Relaxed structures from a DFT study of As substituting for Si at the (112)[1-10] symmetric tilt grain boundary in C11b WSi2

They can include metastable forms and reference structures, such as a clean host or a free molecule. Learned potentials proposed many of the starting structures, and made any amorphous part.

A slab (112 Si and 56 W atoms), relaxed in r2SCAN with the first 20 atoms held:
168
Lattice="9.0838 0 0 4.5419 9.0292 0 0 0 40.47" pbc="T T F"
Si 5.676 2.762 17.906
Si 10.218 2.762 17.906
Si 5.676 7.276 17.906
Si 10.218 7.276 17.906
Si 3.405 4.038 18.129
Si 7.947 4.038 18.129
Si 7.947 8.552 18.129
Si 12.489 8.552 18.129
W 1.134 0.542 19.252
W 5.676 0.542 19.252
W 5.676 5.057 19.252
W 10.218 5.057 19.252
Si 3.405 4.036 20.371
Si 7.947 4.036 20.371
Si 7.947 8.551 20.371
Si 12.489 8.551 20.371
Si 5.676 2.761 20.596
Si 10.218 2.761 20.596
Si 5.676 7.275 20.596
Si 10.218 7.275 20.596
Si 3.406 2.213 6.5
Si 7.948 2.213 6.5
Si 3.406 6.728 6.5
Si 7.948 6.728 6.5
W 5.677 2.813 7.373
W 10.219 2.813 7.373
W 5.677 7.327 7.373
W 10.219 7.327 7.373
Si 3.407 4.01 7.984
Si 7.949 4.01 7.984
Si 7.949 8.525 7.984
Si 12.491 8.525 7.984
Si 1.136 0.6 8.483
Si 5.678 0.6 8.483
Si 5.678 5.115 8.483
Si 10.219 5.115 8.483
W 3.407 1.739 9.261
W 7.949 1.739 9.261
W 3.407 6.254 9.261
W 7.949 6.254 9.261
Si 5.678 2.852 9.884
Si 10.219 2.852 9.884
Si 5.678 7.367 9.884
Si 10.219 7.367 9.884
Si 3.407 3.996 10.535
Si 7.949 3.996 10.535
Si 7.949 8.51 10.535
Si 12.49 8.51 10.535
W 1.136 0.604 11.209
W 5.678 0.604 11.209
W 5.678 5.119 11.209
W 10.219 5.119 11.209
Si 3.406 1.728 11.84
Si 7.948 1.728 11.84
Si 3.406 6.243 11.84
Si 7.948 6.243 11.84
Si 5.677 2.861 12.527
Si 10.219 2.861 12.527
Si 5.677 7.376 12.527
Si 10.219 7.376 12.527
W 3.406 3.992 13.15
W 7.948 3.992 13.15
W 7.948 8.507 13.15
W 12.49 8.507 13.15
Si 1.135 0.593 13.813
Si 5.677 0.593 13.813
Si 5.677 5.107 13.813
Si 10.219 5.107 13.813
Si 3.406 1.728 14.491
Si 7.948 1.728 14.491
Si 3.406 6.243 14.491
Si 7.948 6.243 14.491
W 5.677 2.853 15.15
W 10.219 2.853 15.15
W 5.677 7.368 15.15
W 10.218 7.368 15.15
Si 3.406 3.989 15.691
Si 7.947 3.989 15.691
Si 7.947 8.503 15.691
Si 12.489 8.503 15.691
Si 1.135 0.586 16.48
Si 5.677 0.586 16.48
Si 5.677 5.101 16.48
Si 10.218 5.101 16.48
W 3.405 1.722 17.039
W 7.947 1.722 17.039
W 3.406 6.237 17.039
W 7.947 6.237 17.039
W 3.405 1.721 21.464
W 7.947 1.721 21.464
W 3.405 6.235 21.464
W 7.947 6.235 21.464
Si 1.134 0.585 22.018
Si 5.676 0.585 22.018
Si 5.676 5.1 22.018
Si 10.218 5.1 22.018
Si 3.405 3.987 22.809
Si 7.947 3.987 22.809
Si 7.947 8.502 22.809
Si 12.489 8.502 22.809
W 5.676 2.852 23.352
W 10.218 2.852 23.352
W 5.676 7.366 23.352
W 10.218 7.366 23.352
Si 3.405 1.73 24.011
Si 7.947 1.73 24.011
Si 3.405 6.245 24.011
Si 7.947 6.245 24.011
Si 1.134 0.592 24.684
Si 5.676 0.592 24.684
Si 5.676 5.107 24.684
Si 10.218 5.107 24.684
W 3.405 3.993 25.356
W 7.947 3.993 25.356
W 7.947 8.507 25.355
W 12.489 8.507 25.355
Si 5.676 2.869 25.976
Si 10.218 2.869 25.976
Si 5.676 7.384 25.976
Si 10.218 7.384 25.976
Si 3.405 1.732 26.66
Si 7.947 1.732 26.66
Si 3.405 6.247 26.66
Si 7.947 6.247 26.66
W 1.135 0.613 27.294
W 5.676 0.613 27.294
W 5.676 5.128 27.294
W 10.218 5.128 27.294
Si 3.405 4.001 27.958
Si 7.947 4.001 27.958
Si 7.947 8.516 27.958
Si 12.489 8.516 27.958
Si 5.676 2.864 28.621
Si 10.218 2.864 28.622
Si 5.676 7.379 28.622
Si 10.218 7.378 28.622
W 3.406 1.742 29.26
W 7.948 1.742 29.26
W 3.406 6.257 29.26
W 7.947 6.257 29.26
Si 1.135 0.619 29.923
Si 5.677 0.619 29.923
Si 5.677 5.133 29.923
Si 10.218 5.133 29.923
Si 3.406 3.991 30.587
Si 7.947 3.991 30.587
Si 7.948 8.506 30.587
Si 12.489 8.506 30.587
W 5.677 2.877 31.201
W 10.219 2.878 31.202
W 5.677 7.392 31.203
W 10.219 7.392 31.202
Si 3.405 1.741 31.986
Si 7.948 1.741 31.986
Si 3.406 6.255 31.985
Si 7.947 6.255 31.985
Si 1.135 0.633 32.477
Si 5.677 0.633 32.477
Si 5.677 5.148 32.477
Si 10.218 5.149 32.477
W 3.405 3.953 33.095
W 7.947 3.953 33.095
W 7.947 8.467 33.095
W 12.489 8.467 33.094
Si 5.676 3.355 33.966
Si 10.218 3.357 33.968
Si 5.676 7.871 33.968
Si 10.218 7.869 33.966
